Relaxed structures: amorphous SiO2/HfO2 with an oxide layer of 75% Ge and 25% Hg

Each slab has the added oxide between SiO2 below and HfO2 above. Learned potentials melted, quenched and relaxed it. DFT then relaxed only its middle, for up to 12 steps.

A slab (Ge6Hf24Hg2O110Si24), relaxed in r2SCAN:
166
Lattice="10.5 0 0 0 10.5 0 0 0 29" pbc="T T F"
O 1.002 2.716 5.313
O 2.278 7.878 5.335
O 2.104 0.169 5.376
O 9.487 4.816 5.43
O 1.642 5.239 5.442
O 3.65 2.209 5.578
O 10.461 9.365 5.637
Si 2.14 1.703 5.928
Si 0.465 4.179 5.855
Si 1.547 9.244 5.917
O 4.192 6.049 6.02
Si 2.596 6.413 6.04
O 9.032 7.354 6.021
O 7.857 9.764 5.984
O 6.905 5.936 6.078
O 5.622 3.816 6.177
O 6.033 1.217 6.35
Si 8.516 5.862 6.291
Si 9.152 8.893 6.449
Si 4.952 2.414 6.526
Si 5.515 5.344 6.693
Si 6.982 0.121 7.052
O 0.287 3.91 7.445
O 1.738 9.137 7.52
O 2.01 1.713 7.564
O 2.138 6.531 7.595
O 8.753 5.523 7.855
O 6.092 9.52 7.882
O 8.085 0.843 8.035
O 4.447 2.524 8.076
O 9.304 9.105 8.084
O 5.449 5.414 8.329
O 3.814 0.083 8.444
Si 2.284 7.912 8.417
Si 9.769 4.477 8.545
Si 3.244 1.565 8.606
O 3.886 8.082 8.666
Si 4.805 9.402 8.853
Si 9.09 10.465 8.981
O 8.884 3.339 9.303
O 10.397 0.774 9.544
O 0.113 5.2 9.717
O 1.427 7.863 9.792
Si 5.476 5.236 9.939
O 2.566 1.98 10.005
O 8.309 9.831 10.24
O 6.561 4.092 10.267
O 9.06 7.148 10.448
O 5.365 9.319 10.376
O 5.834 6.697 10.553
Ge 1.221 1.074 10.673
Si 8.03 3.597 10.67
O 4.126 4.719 10.697
Si 9.835 5.83 10.991
O 2.049 10.082 10.976
Si 8.776 8.58 11.137
Si 1.316 8.669 11.204
Si 5.822 8.095 11.347
O 8.735 4.774 11.525
O 8.028 2.263 11.565
O 10.268 8.962 11.707
O 7.378 8.289 11.967
O 0.332 6.089 12.189
O 0.9 1.726 12.265
Si 3.842 4.424 12.28
O 2.133 7.923 12.347
O 3.21 2.941 12.564
O 5.073 8.166 12.75
O 2.804 5.481 12.858
Si 1.623 6.539 13.046
O 5.226 4.493 13.108
O 8.143 0.047 13.189
Ge 7.991 1.774 13.247
Si 1.954 2.33 13.393
O 6.348 2.221 13.797
Hg 4.731 0.538 13.978
Hf 6.555 8.255 14.161
O 1.199 3.41 14.286
O 2.627 1.195 14.408
O 9.184 2.331 14.381
Si 5.837 3.724 14.415
O 1.215 6.851 14.533
O 8.379 7.609 14.49
Hg 9.62 9.959 14.482
O 7.16 4.44 14.909
O 6.227 9.937 15.105
Ge 10.211 3.504 15.221
O 9.715 5.115 15.279
O 6.071 6.923 15.471
O 3.277 9.401 15.507
O 4.785 3.424 15.575
Hf 8.021 6.053 15.693
O 0.508 9.517 15.818
Hf 2.072 7.887 15.967
Ge 2.901 0.476 16.152
O 3.525 6.675 16.323
O 4.516 0.975 16.624
O 0.056 2.867 16.812
O 8.438 10.079 16.861
Hf 6.555 10.311 17.094
O 1.733 0.776 17.399
Hf 5.093 2.923 17.54
Hf 5.103 6.714 17.482
O 7.725 6.247 17.649
O 6.762 1.762 17.676
O 1.469 8.409 17.794
O 6.184 8.47 17.784
Hf 10.387 10.018 17.783
O 5.641 4.813 17.938
O 0.147 5.36 17.949
Ge 10.437 3.639 18.399
O 9.479 8.282 18.464
O 3.579 2.633 18.647
O 9.548 1.065 18.732
O 3.892 7.282 18.895
O 8.762 3.592 18.968
Ge 10.215 6.712 18.973
Hf 7.554 8.168 19.331
Hf 2.371 1.285 19.414
Hf 7.84 1.637 19.425
Hf 7.276 4.996 19.357
O 3.612 10.25 19.417
Hf 2.574 8.529 19.5
O 7.049 10.207 19.466
O 0.938 2.98 19.66
O 0.989 10.15 19.779
O 6.38 3.173 19.856
O 6.256 6.717 19.872
O 1.097 6.959 19.949
O 8.792 6.434 19.952
O 2.229 1.447 21.52
O 7.476 1.443 21.508
O 2.232 4.945 21.527
O 7.479 4.95 21.511
O 2.229 8.44 21.52
O 7.477 8.442 21.515
O 4.949 1.436 21.709
O 10.205 1.446 21.71
O 4.955 4.939 21.717
O 10.206 4.942 21.714
O 4.953 8.436 21.715
O 10.204 8.444 21.708
Hf 0.823 3.194 22.009
Hf 6.066 3.187 21.992
Hf 0.823 6.693 22.005
Hf 6.072 6.689 22.003
Hf 0.821 10.193 22
Hf 6.067 10.188 21.997
Hf 3.485 1.435 23.105
Hf 8.732 1.442 23.094
Hf 3.488 4.936 23.11
Hf 8.733 4.942 23.097
Hf 3.485 8.434 23.106
Hf 8.736 8.443 23.097
O 2.193 3.187 23.484
O 4.637 3.182 23.527
O 7.441 3.195 23.46
O 9.881 3.191 23.53
O 2.193 6.694 23.482
O 4.637 6.684 23.533
O 7.442 6.694 23.476
O 9.882 6.694 23.523
O 2.193 10.192 23.471
O 4.636 10.185 23.53
O 7.441 10.198 23.466
O 9.882 10.193 23.523

A slab (Ge6Hf24Hg2O110Si24), relaxed in r2SCAN:
166
Lattice="10.5 0 0 0 10.5 0 0 0 29" pbc="T T F"
O 3.56 4.599 5.179
O 1.228 3.155 5.382
O 6.222 5.467 5.434
O 5.62 2.829 5.506
O 1.014 5.761 5.532
O 0.452 0.403 5.777
Si 5.069 4.354 5.826
Si 2.032 4.522 5.831
O 8.871 6.285 5.847
O 6.392 0.08 5.891
O 6.923 8.059 5.955
O 0.21 8.219 6.037
Si 7.275 6.494 6.189
Si 0.953 1.858 6.343
Si 10.4 6.647 6.334
Si 6.131 1.59 6.458
Si 10.399 9.663 6.71
Si 7.186 9.444 6.769
O 8.786 9.761 6.88
O 2.431 1.623 6.953
O 7.603 1.926 7.017
O 10.278 2.245 7.397
O 4.848 4.446 7.433
O 2.263 4.556 7.443
O 5.017 1.381 7.611
O 8.531 4.134 7.773
O 7.056 6.276 7.78
Si 8.781 2.547 7.905
O 0.083 6.417 7.944
Si 3.51 1.493 8.145
O 0.661 9.747 8.155
O 6.623 9.384 8.305
Si 3.548 4.322 8.402
Si 7.683 5.137 8.711
O 3.064 0.186 8.954
O 3.448 2.837 9.05
O 8.759 8.226 9.2
Si 9.755 6.938 9.32
Si 1.707 9.933 9.415
O 8.796 2.223 9.48
O 3.702 5.317 9.616
O 6.639 4.355 9.652
O 8.77 5.741 9.73
Si 7.436 9.064 9.659
O 2.334 8.562 10.047
O 7.844 -0.001 10.203
O 0.926 0.286 10.55
O 0.138 7.262 10.624
Si 8.227 1.423 10.76
O 6.466 8.412 10.781
Si 6.704 3.964 11.222
Si 3.943 5.225 11.206
O 7.013 2.363 11.361
Si 3.026 8.087 11.438
O 4.019 6.8 11.498
O 5.224 4.376 11.749
Si 0.445 1.034 11.912
O 9.328 1.161 11.907
O 2.675 4.592 11.936
O 4.084 9.219 11.939
O 0.916 2.584 12.005
O 7.814 4.753 12.058
Si 0.309 7.113 12.233
Si 5.719 8.95 12.153
O 1.835 7.638 12.467
O 6.394 10.362 12.52
O 10.359 5.573 12.567
Ge 2.105 3.375 13.009
O 1.012 0.174 13.182
Si 8.953 4.992 13.182
O 5.945 7.808 13.28
O 9.894 7.997 13.252
O 3.123 1.956 13.442
Hg 6.51 1.266 13.875
O 9.202 3.604 13.945
O 8.358 6.113 14.212
Ge 2.083 0.872 14.393
O 1.816 4.181 14.511
Hg 4.392 7.536 14.464
Si 9.209 7.442 14.643
O 8.914 0.926 15.211
O 6.804 2.856 15.164
O 8.226 8.601 15.232
O 3.116 10.18 15.168
O 0.997 1.702 15.528
Hf 8.895 2.845 15.716
O 2.787 7.47 15.739
O 10.274 6.949 15.752
O 3.43 2.638 16.018
Ge 1.729 3.331 16.136
Hf 5.102 3.499 16.057
Ge 8.333 10.074 16.142
O 4.622 5.343 16.157
O 10.471 3.979 16.369
Ge 2.874 9.097 16.527
O 6.759 0.127 16.683
O 2.065 4.8 17.275
Hf 0.04 5.812 17.365
O 4.211 8.451 17.504
O 9.399 9.861 17.54
O 8.373 4.759 17.607
Hf 3.616 6.348 17.575
O 1.795 9.835 17.71
O 9.037 2.083 17.807
O 1.637 2.374 17.893
O 5.644 2.897 17.858
O 1.677 7.096 18.054
O 8.86 7.133 18.124
Hf 0.243 0.918 18.237
O 5.761 6.664 18.184
Hf 6.364 0.909 18.49
Ge 7.429 6.122 18.574
O 4.804 10.449 19.032
O 0.088 4.69 19.209
O 3.676 4.995 19.203
Hf 8.883 3.493 19.345
O 7.267 9.833 19.312
Hf 1.942 3.679 19.358
Hf 5.417 8.571 19.355
Hf 8.99 8.757 19.413
Hf 1.718 8.549 19.45
Hf 5.244 3.835 19.614
O 0.194 10.023 19.677
O 7.151 4.787 19.755
O 0.102 2.214 19.906
O 7.117 2.222 19.911
O 3.621 7.718 19.915
O 3.667 2.553 19.96
O 0.114 7.525 20.009
O 7.24 7.462 19.967
O 1.893 3.46 21.58
O 5.396 3.464 21.577
O 8.887 3.467 21.581
O 1.909 8.71 21.573
O 5.403 8.713 21.573
O 8.895 8.714 21.579
O 1.898 0.934 21.769
O 5.402 0.937 21.768
O 8.9 0.937 21.771
O 1.901 6.182 21.773
O 5.402 6.185 21.775
O 8.901 6.188 21.783
Hf 0.149 2.05 22.062
Hf 3.65 2.051 22.058
Hf 7.15 2.056 22.06
Hf 0.154 7.298 22.062
Hf 3.653 7.301 22.059
Hf 7.15 7.304 22.065
Hf 1.899 4.714 23.165
Hf 5.398 4.714 23.165
Hf 8.897 4.715 23.169
Hf 1.904 9.963 23.158
Hf 5.402 9.966 23.157
Hf 8.901 9.967 23.163
O 0.143 3.418 23.535
O 3.648 3.42 23.532
O 7.142 3.422 23.538
O 0.158 8.669 23.529
O 3.657 8.671 23.531
O 7.147 8.673 23.537
O 0.151 0.609 23.588
O 3.651 0.613 23.583
O 7.153 0.616 23.585
O 0.153 5.86 23.595
O 3.647 5.864 23.591
O 7.148 5.865 23.595

A slab (Ge6Hf24Hg2O110Si24), relaxed in r2SCAN:
166
Lattice="10.5 0 0 0 10.5 0 0 0 29" pbc="T T F"
O 8.038 7.598 5.214
O 9.515 9.741 5.237
O 1.297 8.131 5.299
O 1.614 5.299 5.417
O 1.598 0.231 5.464
O 8.597 4.931 5.599
O 2.584 2.646 5.713
O 6.602 9.758 5.693
Si 8.099 9.102 5.844
Si 0.568 9.525 5.797
Si 1.216 6.733 6.14
O 4.185 0.449 6.175
O 0.085 3.268 6.212
Si 1.607 3.85 6.221
Si 8.619 6.443 6.178
Si 2.69 1.112 6.296
O 10.165 6.702 6.58
Si 9.147 3.828 6.675
O 7.977 2.748 6.841
Si 5.559 10.349 6.833
O 0.426 9.484 7.423
O 2.138 6.81 7.475
O 8.351 9.051 7.456
O 6.371 1.012 7.58
O 7.773 6.522 7.551
O 2.039 4.202 7.74
O 2.243 1.185 7.866
O 9.152 0.88 8.041
Si 7.746 1.691 8.037
O 5.19 9.317 8.065
O 9.245 4.48 8.183
Si 9.56 9.828 8.211
O 4.471 3.002 8.31
Si 2.451 5.575 8.488
Si 8.066 5.465 8.731
O 4.051 5.562 8.733
O 6.657 4.666 8.81
Si 3.383 1.889 8.885
Si 5.074 4.339 9.085
O 4.259 0.721 9.512
O 7.71 2.294 9.546
Si 4.954 9.783 9.599
O 9.48 9.285 9.71
O 1.771 5.811 9.956
O 8.604 6.075 10.095
O 2.681 2.547 10.173
O 6.445 10.049 10.201
O 4.778 4.09 10.671
O 4.027 8.931 10.655
Hg 9.246 2.148 10.829
Si 9.433 9.209 11.312
Si 3.522 3.296 11.358
Si 1.665 5.573 11.575
Si 9.088 6.183 11.63
Si 6.722 0.039 11.723
O 0.375 9.768 11.709
O 0.053 5.515 11.889
O 9.238 7.752 11.927
O 6.705 1.646 12.003
O 2.304 4.149 11.967
O 8.276 10.129 11.982
O 2.616 0.443 12.127
O 0.235 1.916 12.246
Ge 3.822 9.621 12.314
Si 1.054 0.459 12.544
O 4.263 2.511 12.543
O 7.928 5.52 12.513
O 2.53 6.57 12.553
O 5.555 9.868 12.608
Si 5.764 2.359 13.138
O 5.336 6.085 13.232
O 6.445 3.733 13.639
Si 6.74 5.339 13.627
O 3.306 8.956 13.796
Ge 3.676 6.091 13.865
O 0.705 0.253 14.096
O 5.664 1.276 14.303
Hg 0.046 2.58 14.45
O 3.262 4.499 14.456
O 7.34 5.87 15.016
O 8.708 1.012 15.15
O 3.617 6.901 15.402
O 8.953 8.285 15.458
Hf 10.065 9.91 15.568
Si 5.062 1.105 15.788
O 3.659 1.868 15.851
Hf 3.265 8.766 15.87
Ge 8.489 6.701 16.083
O 1.322 9.152 16.12
Hf 2.892 3.688 16.185
O 9.949 5.695 16.18
O 4.939 10.008 16.159
O 0.999 2.937 16.275
O 6.261 2.024 16.558
Ge 8.009 1.524 16.665
O 10.178 0.332 17.347
O 8.879 2.773 17.453
O 2.001 5.007 17.584
O 7.683 6.914 17.592
O 4.133 3.796 17.741
Ge 0.397 5.765 17.705
O 7.615 0.227 17.83
O 2.989 8.369 17.867
O 1.95 0.742 18.244
Hf 0.47 2.245 18.247
O 6.825 4.415 18.189
O 0.319 7.403 18.172
O 4.906 0.851 18.333
O 5.462 7.66 18.397
Hf 0.998 9.281 18.38
Hf 5.955 9.593 18.518
Hf 5.655 2.733 18.584
Ge 6.402 6.132 18.692
O 10.219 4.535 18.767
O 4.722 5.738 19.545
Hf 8.436 4.023 19.569
Hf 3.114 4.385 19.557
Hf 8.692 0.402 19.709
Hf 3.361 0.733 19.68
Hf 3.634 7.644 19.667
O 10.058 9.633 19.703
O 9.702 2.179 19.77
O 1.831 2.734 19.785
O 4.546 9.514 19.932
O 7.154 2.44 19.974
O 4.345 2.633 20.03
O 7.449 5.838 20.095
O 2.193 6.104 20.07
O 2.117 9.388 20.08
O 7.145 9.629 20.068
O 3.154 0.734 21.731
O 8.404 0.734 21.736
O 3.151 4.234 21.733
O 8.404 4.234 21.737
O 3.154 7.734 21.73
O 8.406 7.733 21.736
O 0.625 0.734 21.924
O 5.876 0.734 21.928
O 0.624 4.235 21.928
O 5.874 4.232 21.927
O 0.625 7.735 21.927
O 5.878 7.733 21.927
Hf 1.74 2.485 22.215
Hf 6.991 2.484 22.22
Hf 1.739 5.986 22.214
Hf 6.991 5.982 22.218
Hf 1.741 9.484 22.212
Hf 6.992 9.483 22.217
Hf 4.404 0.732 23.317
Hf 9.657 0.733 23.319
Hf 4.403 4.231 23.318
Hf 9.654 4.233 23.322
Hf 4.404 7.733 23.315
Hf 9.655 7.734 23.32
O 0.302 2.482 23.741
O 3.109 2.486 23.69
O 5.551 2.483 23.745
O 8.36 2.486 23.695
O 0.301 5.984 23.742
O 3.108 5.988 23.689
O 5.549 5.982 23.74
O 8.358 5.985 23.694
O 0.302 9.484 23.74
O 3.11 9.487 23.687
O 5.551 9.482 23.74
O 8.36 9.486 23.693

A slab (Ge6Hf24Hg2O110Si24), relaxed in r2SCAN:
166
Lattice="10.5 0 0 0 10.5 0 0 0 29" pbc="T T F"
O 3.55 8.438 5.146
O 6.117 7.909 5.207
O 0.806 8.001 5.34
O 8.722 7.001 5.378
O 2.307 5.9 5.587
O 5.354 0.035 5.805
O 6.654 5.325 5.848
Si 2.321 7.546 5.768
Si 4.986 8.916 5.832
Si 7.18 6.887 5.938
O 6.625 2.439 6.21
Si 10.06 7.42 6.244
Si 6.469 0.862 6.73
O 7.717 10.283 6.674
O 0.992 3.598 6.781
Si 6.401 3.985 6.791
Si 1.484 5.181 6.835
O 0.138 6.085 7.005
O 9.618 8.591 7.296
O 4.889 4.062 7.36
O 7.299 7.582 7.424
O 2.421 7.739 7.383
O 4.834 8.659 7.439
Si 8.091 9.01 7.661
O 7.447 4.266 7.99
Si 1.266 2.675 8.116
O 2.571 5.163 8.061
O 0.709 1.144 8.228
Si 3.432 8.661 8.233
O 2.777 10.134 8.226
O 2.889 2.609 8.307
O 6.251 1.048 8.355
Si 3.678 4.028 8.427
Si 1.553 0.139 9.144
O 7.761 9.485 9.156
O 0.786 3.489 9.445
O 0.444 9.518 9.434
Si 7.67 4.307 9.578
O 3.652 7.705 9.555
Si 6.766 0.156 9.67
O 4.086 4.821 9.792
O 8.833 3.256 9.968
O 8.139 5.803 10.004
O 6.371 3.892 10.449
Si 3.667 6.289 10.417
O 10.333 7.208 10.371
O 2.171 0.705 10.537
O 5.584 9.977 10.59
O 7.64 1.012 10.726
Si 10.261 3.51 10.683
Si 0.347 8.666 10.773
Si 9.252 6.229 11.089
O 2.241 6.135 11.197
O 10.116 4.908 11.496
O 4.854 6.461 11.518
O 1.81 8.848 11.501
O 0.152 2.423 11.788
O 9.85 9.261 11.903
Si 2.293 10.353 11.933
Si 6.234 3.968 12.063
Si 5.351 9.867 12.216
Si 7.621 1.246 12.325
O 8.638 6.979 12.392
O 3.816 10.325 12.48
O 7.158 2.742 12.647
O 4.719 3.753 12.599
O 6.962 5.236 12.744
O 6.425 0.34 12.948
Ge 2.01 6.405 12.923
O 1.275 0.469 13.025
O 5.74 8.505 13.028
O 9.002 0.963 13.105
Si 0.043 1.531 13.134
Ge 4.8 7.053 13.165
Ge 9.687 8.102 13.224
O 3.162 7.614 13.459
O 2.484 4.866 13.624
O 0.523 7.013 13.563
Si 4.009 4.396 13.942
O 4.909 5.747 14.344
Hg 7.926 4.588 14.39
O 0.226 2.313 14.511
O 9.195 8.938 14.619
O 4.009 3.322 15.126
Hg 5.301 1.863 15.431
O 8.537 3.479 15.918
Hf 7.848 9.422 15.957
O 6.591 0.467 16.097
Ge 10.19 2.897 16.072
O 7.011 7.724 16.147
O 4.158 8.22 16.062
O 1.753 10.46 16.23
Ge 2.631 8.978 16.44
O 0.744 4.194 16.508
O 1.521 7.678 16.782
Hf 5.486 7.444 17.324
O 10.326 1.765 17.436
O 5.201 5.478 17.811
O 8.375 9.82 17.8
O 5.256 2.291 17.999
O 7.833 5.501 18.054
O 2.989 9.53 18.142
O 7.778 2.334 18.191
O 2.371 2.358 18.236
O 2.645 5.862 18.198
O 5.696 9.339 18.15
Hf 1.399 0.531 18.276
Hf 1.405 4.27 18.349
Hf 6.554 0.667 18.365
Hf 6.547 4.01 18.446
Ge 1.473 7.429 18.549
O 0.26 6.191 18.808
O 0.488 8.936 18.852
O 10.287 3.887 19.472
O 5.035 7.452 19.473
Hf 9.192 2.243 19.583
Hf 3.903 2.295 19.623
Hf 4.038 5.704 19.631
Hf 8.989 5.708 19.58
Hf 9.208 9.394 19.626
O 10.406 0.665 19.727
Hf 4.2 9.346 19.697
O 5.18 0.629 19.896
O 5.163 4.006 19.93
O 2.535 7.593 20.046
O 8.304 7.598 20.033
O 2.643 0.55 20.081
O 7.842 0.495 20.07
O 7.812 4.014 20.146
O 2.631 4.064 20.118
O 3.79 2.308 21.759
O 9.039 2.305 21.757
O 3.791 5.797 21.757
O 9.039 5.802 21.756
O 3.793 9.297 21.753
O 9.045 9.3 21.756
O 1.26 2.3 21.948
O 1.261 5.799 21.948
O 6.516 9.299 21.945
O 6.511 2.302 21.951
O 6.512 5.8 21.953
O 1.265 9.3 21.955
Hf 2.377 0.552 22.238
Hf 7.628 0.552 22.233
Hf 2.38 4.051 22.239
Hf 7.629 4.051 22.239
Hf 2.38 7.549 22.235
Hf 7.632 7.55 22.239
Hf 5.042 2.3 23.344
Hf 10.291 2.301 23.342
Hf 5.042 5.798 23.345
Hf 10.293 5.8 23.342
Hf 5.045 9.298 23.337
Hf 10.292 9.299 23.344
O 3.745 0.553 23.708
O 8.993 0.554 23.71
O 3.747 4.058 23.718
O 8.997 4.058 23.715
O 3.749 7.551 23.707
O 8.999 7.552 23.714
O 6.187 0.547 23.758
O 0.936 0.552 23.767
O 0.94 4.048 23.765
O 6.191 4.047 23.769
O 0.942 7.548 23.765
O 6.192 7.552 23.765

A slab (Ge6Hf24Hg2O110Si24), relaxed in r2SCAN:
166
Lattice="10.5 0 0 0 10.5 0 0 0 29" pbc="T T F"
O 10.174 3.996 5.204
O 0.719 6.55 5.272
O 10.313 9.225 5.365
O 7.575 3.194 5.506
O 9.475 1.37 5.595
O 2.319 4.42 5.582
O 6.128 1.006 5.682
Si 0.816 5 5.836
Si 9.132 2.937 5.912
O 4.923 3.544 5.857
Si 0.765 8.012 5.975
O 2.261 8.677 6.036
O 4.152 6.164 6.125
Si 10.264 0.127 6.249
Si 6.217 2.586 6.183
O 5.412 8.695 6.259
O 3.888 0.28 6.435
Si 3.755 4.588 6.355
O 1.303 0.606 6.465
Si 5.433 10.312 6.576
Si 2.505 10.096 6.838
Si 4.936 7.294 7.001
O 0.504 5.069 7.434
O 6.242 6.45 7.448
O 9.269 3.171 7.517
O 0.287 7.834 7.52
O 9.679 10.195 7.712
O 6.409 2.52 7.808
O 3.454 4.271 7.919
O 8.171 8.088 7.869
O 6.099 10.469 8.059
Si 9.75 4.507 8.302
O 4.032 7.667 8.305
Si 9.619 8.668 8.27
O 8.523 5.543 8.428
Si 7.463 6.754 8.441
O 2.544 9.824 8.43
Si 6.594 1.3 8.869
Si 3.256 8.676 9.287
O 8.097 1.274 9.415
O 1.778 2.778 9.43
Si 2.922 3.926 9.361
O 10.086 4.089 9.825
O 2.27 5.291 9.883
O 9.88 8.64 9.872
O 6.982 6.903 9.98
O 2.089 7.895 10.102
O 5.715 1.489 10.228
O 4.106 3.462 10.319
O 4.396 9.124 10.354
Si 0.564 2.978 10.493
O 10.323 1.564 10.722
Si 8.748 1.206 10.888
Si 2.453 6.524 10.87
Si 4.619 2.2 11.174
O 4.01 6.666 11.331
Si 9.496 8.904 11.437
O 8.531 10.21 11.454
O 3.437 1.134 11.553
Si 7.203 7.005 11.583
Si 4.567 8.157 11.668
O 8.091 2.247 11.944
O 1.086 3.53 11.925
O 8.671 7.592 11.934
O 1.476 6.217 12.114
O 6.094 8.053 12.136
O 6.983 5.589 12.332
O 5.078 2.886 12.588
O 0.135 9.21 12.55
O 3.534 8.783 12.744
Ge 3.604 0.028 12.909
Si 1.529 4.765 12.88
O 5.309 0.186 13.232
O 3.093 4.56 13.291
Ge 8.392 2.311 13.672
Si 4.305 3.625 13.808
O 2.249 0.275 13.938
O 9.769 1.301 14.021
Ge 7.079 5.127 14.02
O 8.398 3.991 14.145
O 0.515 4.91 14.107
Hf 0.406 10.229 14.242
O 5.478 4.507 14.575
Hg 0.153 6.792 14.615
Ge 6.26 0.257 14.688
O 7.071 1.791 14.657
O 3.603 2.538 14.808
O 7.431 9.486 14.925
O 7.534 6.423 15.067
O 10.432 8.622 15.498
O 5.087 7.805 15.61
O 5.157 0.386 15.999
Ge 2.429 2.207 16.073
O 1.159 0.926 16.16
Hf 6.964 8.007 16.179
O 1.444 3.596 16.44
O 2.078 7.611 16.417
Ge 3.782 7.705 16.71
Hg 5.536 4.363 17.346
O 3.536 2.03 17.477
O 4.148 6.114 17.538
Hf 0.412 7.986 17.604
O 9.358 9.514 17.627
O 9.27 2.486 17.681
O 3.941 9.196 17.706
O 6.282 2.423 17.819
O 10.127 5.973 17.788
O 6.645 9.447 17.782
Hf 5.373 0.565 17.937
Hf 10.462 0.767 17.89
O 7.502 7.033 17.895
Hf 0.26 3.997 17.983
O 1.226 9.742 18.44
O 1.114 2.097 18.851
O 1.874 4.458 19.069
O 7.15 4.465 19.099
O 1.796 7.41 19.066
Hf 7.872 2.572 19.213
Hf 8.498 5.968 19.196
Hf 8.098 9.54 19.229
Hf 2.954 2.62 19.331
Hf 3.208 5.954 19.352
Hf 2.897 9.209 19.385
O 6.88 0.739 19.478
O 9.403 0.645 19.709
O 3.945 0.657 19.662
O 9.563 4.149 19.75
O 4.248 4.172 19.792
O 9.327 7.82 19.77
O 4.217 7.69 19.884
O 3.005 2.463 21.427
O 8.256 2.466 21.431
O 2.997 5.949 21.43
O 8.246 5.95 21.432
O 3.003 9.453 21.429
O 8.255 9.453 21.43
O 0.279 2.455 21.622
O 5.53 2.459 21.624
O 0.273 5.952 21.626
O 5.522 5.958 21.631
O 0.28 9.45 21.618
O 5.526 9.454 21.625
Hf 4.415 0.708 21.913
Hf 9.666 0.702 21.912
Hf 4.409 4.206 21.917
Hf 9.656 4.202 21.917
Hf 4.409 7.705 21.917
Hf 9.661 7.701 21.914
Hf 1.747 2.454 23.009
Hf 6.998 2.458 23.014
Hf 1.742 5.95 23.013
Hf 6.993 5.955 23.017
Hf 1.746 9.45 23.009
Hf 6.996 9.455 23.011
O 0.598 0.7 23.437
O 3.037 0.706 23.378
O 5.849 0.706 23.439
O 8.289 0.707 23.378
O 0.592 4.202 23.443
O 3.033 4.204 23.387
O 5.842 4.206 23.446
O 8.283 4.206 23.393
O 0.595 7.703 23.442
O 3.034 7.703 23.384
O 5.844 7.71 23.447
O 8.286 7.703 23.383
